Relaxed point defects in Mg2C (Fm-3m)

Each is one defect in a periodic cell, named by the atoms that it adds and removes. Nearby atoms may have rearranged, and its site needn't be the most stable one. Unless it was free, the lattice is the bulk crystal's, which may come from another functional.

One interstitial Ga atom (C20GaMg40, charge +3), relaxed in r2SCAN:
61
Lattice="-2.7109 5.4218 8.1327 8.1327 5.4218 2.7109 -8.1327 5.4218 -2.7109" pbc="T T T"
Mg -6.777 6.76 -1.395
Mg -4.078 6.777 -1.355
Mg -4.041 4.082 -1.312
C -0.014 0.023 0.014
C -2.71 2.712 0
C -5.406 5.397 -0.016
C -0.013 5.399 0.015
C -2.71 8.131 -0.002
Mg -1.382 4.086 1.306
Mg 1.355 4.081 1.311
Mg -6.683 6.682 1.261
Mg -4.02 6.76 1.329
Mg -4.018 9.506 1.326
Mg -4.066 4.064 1.368
Mg 4.053 4.063 1.354
Mg -1.342 6.782 1.354
Mg 1.357 6.762 1.4
Mg 4.092 6.759 1.4
Mg -1.341 9.487 1.352
Mg 1.359 9.502 1.393
C -2.728 5.445 2.695
C 2.726 5.445 2.693
Ga -8.134 8.135 2.693
C -5.512 8.134 2.701
C 0.025 8.131 2.726
C -2.727 10.818 2.695
C -0.009 2.708 2.809
Mg -1.457 4.152 3.967
Mg 1.452 4.155 3.967
Mg -1.345 6.797 4.044
Mg 6.75 6.761 4.023
Mg -1.348 9.454 4.04
Mg -1.454 12.099 3.978
Mg -4.026 6.763 4.064
Mg 1.377 6.8 4.076
Mg 4.068 6.78 4.078
Mg -4.027 9.504 4.064
Mg 1.378 9.458 4.074
Mg -4.11 12.184 4.066
Mg -9.577 9.577 4.16
Mg -6.685 9.578 4.155
C 0 5.332 5.419
C -2.697 8.132 5.396
C 2.695 8.131 5.446
C -5.407 10.866 5.435
C -0.001 10.93 5.421
C -2.619 13.553 5.428
Mg -4.069 6.778 6.765
Mg -1.38 6.805 6.768
Mg 1.345 6.806 6.802
Mg -4.067 9.484 6.761
Mg -1.38 9.466 6.765
Mg 1.343 9.466 6.797
Mg 4.02 9.504 6.778
Mg -4.108 12.179 6.802
Mg -1.443 12.115 6.875
Mg 1.45 12.117 6.869
C 0.008 13.555 8.049
C -0.026 8.134 8.117
C 2.725 10.821 8.146
Mg 4.022 9.503 9.512

One interstitial Ga atom (C20GaMg40, charge +1), loosely relaxed in r2SCAN:
61
Lattice="-2.7109 5.4218 8.1327 8.1327 5.4218 2.7109 -8.1327 5.4218 -2.7109" pbc="T T T"
Mg -6.79 6.771 -1.4
Mg -4.084 6.773 -1.354
Mg -4.058 4.067 -1.308
C -2.71 2.711 -0.001
C -5.409 5.424 -0.004
C -0.011 5.422 0.002
C -2.71 8.132 -0.002
Mg -1.365 4.071 1.303
Mg 1.341 4.07 1.31
Mg -6.693 6.705 1.277
Mg -4.016 6.773 1.345
Mg -4.017 9.49 1.344
Mg -4.064 4.067 1.374
Mg 4.046 4.066 1.357
Mg -1.335 6.778 1.351
Mg 1.37 6.773 1.402
Mg 4.075 6.773 1.402
Mg -1.335 9.491 1.352
Mg 1.37 9.492 1.398
C -0.013 2.713 2.663
C -2.714 5.42 2.697
C 2.723 5.421 2.707
C 8.12 5.419 2.713
Ga -8.135 8.134 2.699
C -5.369 8.133 2.697
C 0.008 8.132 2.719
C -2.714 10.843 2.697
Mg -1.439 4.132 3.978
Mg 1.438 4.141 3.987
Mg 6.768 6.776 4.019
Mg -1.434 12.116 3.989
Mg -4.021 6.774 4.051
Mg -1.334 6.796 4.057
Mg 1.365 6.804 4.087
Mg 4.069 6.775 4.084
Mg -4.024 9.493 4.051
Mg -1.337 9.455 4.056
Mg 1.363 9.463 4.086
Mg -9.569 9.557 4.142
Mg -6.704 9.561 4.145
Mg -4.111 12.195 4.078
C 0.002 5.473 5.42
C -2.703 8.13 5.412
C 2.701 8.133 5.429
C -5.419 10.842 5.433
C -0.003 10.789 5.42
C -2.762 13.554 5.431
Mg -4.07 6.775 6.758
Mg -1.364 6.801 6.756
Mg 1.336 6.805 6.787
Mg -4.07 9.488 6.755
Mg -1.368 9.463 6.756
Mg 1.332 9.467 6.785
Mg 4.017 9.494 6.791
Mg -4.11 12.196 6.785
Mg -1.43 12.128 6.856
Mg 1.434 12.135 6.857
C -0.009 8.132 8.124
C 2.712 10.845 8.143
C 0.012 13.551 8.189
Mg 4.017 9.49 9.496

One interstitial Ga atom (C20GaMg40, charge +2, atomic moments summing to 0.5 μB), relaxed in r2SCAN:
61
Lattice="-2.7109 5.4218 8.1327 8.1327 5.4218 2.7109 -8.1327 5.4218 -2.7109" pbc="T T T"
Mg -6.783 6.769 -1.401
Mg -4.079 6.777 -1.358
Mg -4.049 4.074 -1.311
C -2.71 2.711 -0.001
C -5.407 5.413 -0.014
C -0.013 5.413 0.011
C -2.71 8.132 -0.002
Mg -1.374 4.077 1.307
Mg 1.348 4.073 1.307
Mg -6.688 6.694 1.266
Mg -4.019 6.768 1.336
Mg -4.018 9.497 1.335
Mg -4.069 4.064 1.369
Mg 4.053 4.065 1.353
Mg -1.34 6.78 1.356
Mg 1.364 6.769 1.403
Mg 4.083 6.768 1.4
Mg -1.34 9.487 1.356
Mg 1.364 9.494 1.401
C -0.011 2.711 2.729
C -2.725 5.43 2.695
C 2.726 5.43 2.697
C 8.119 5.429 2.723
Ga -8.134 8.135 2.697
C -5.434 8.133 2.699
C 0.015 8.131 2.727
C -2.724 10.834 2.695
Mg -1.449 4.145 3.975
Mg 1.445 4.148 3.976
Mg -1.342 6.796 4.049
Mg 6.759 6.769 4.021
Mg -1.343 9.461 4.047
Mg -1.447 12.112 3.981
Mg -4.021 6.771 4.057
Mg 1.372 6.799 4.079
Mg 4.065 6.779 4.079
Mg -4.021 9.495 4.058
Mg 1.372 9.464 4.079
Mg -4.114 12.192 4.072
Mg -9.573 9.567 4.155
Mg -6.691 9.567 4.151
C 0 5.41 5.42
C -2.695 8.131 5.405
C 2.694 8.132 5.437
C -5.41 10.851 5.435
C -0.001 10.852 5.42
C -2.697 13.554 5.43
Mg -4.065 6.778 6.763
Mg -1.374 6.8 6.764
Mg 1.341 6.799 6.795
Mg -4.065 9.485 6.76
Mg -1.375 9.467 6.763
Mg 1.34 9.468 6.793
Mg 4.016 9.495 6.784
Mg -4.11 12.189 6.794
Mg -1.438 12.121 6.866
Mg 1.442 12.123 6.863
C -0.016 8.133 8.116
C 2.723 10.835 8.146
C 0.01 13.553 8.125
Mg 4.021 9.495 9.505
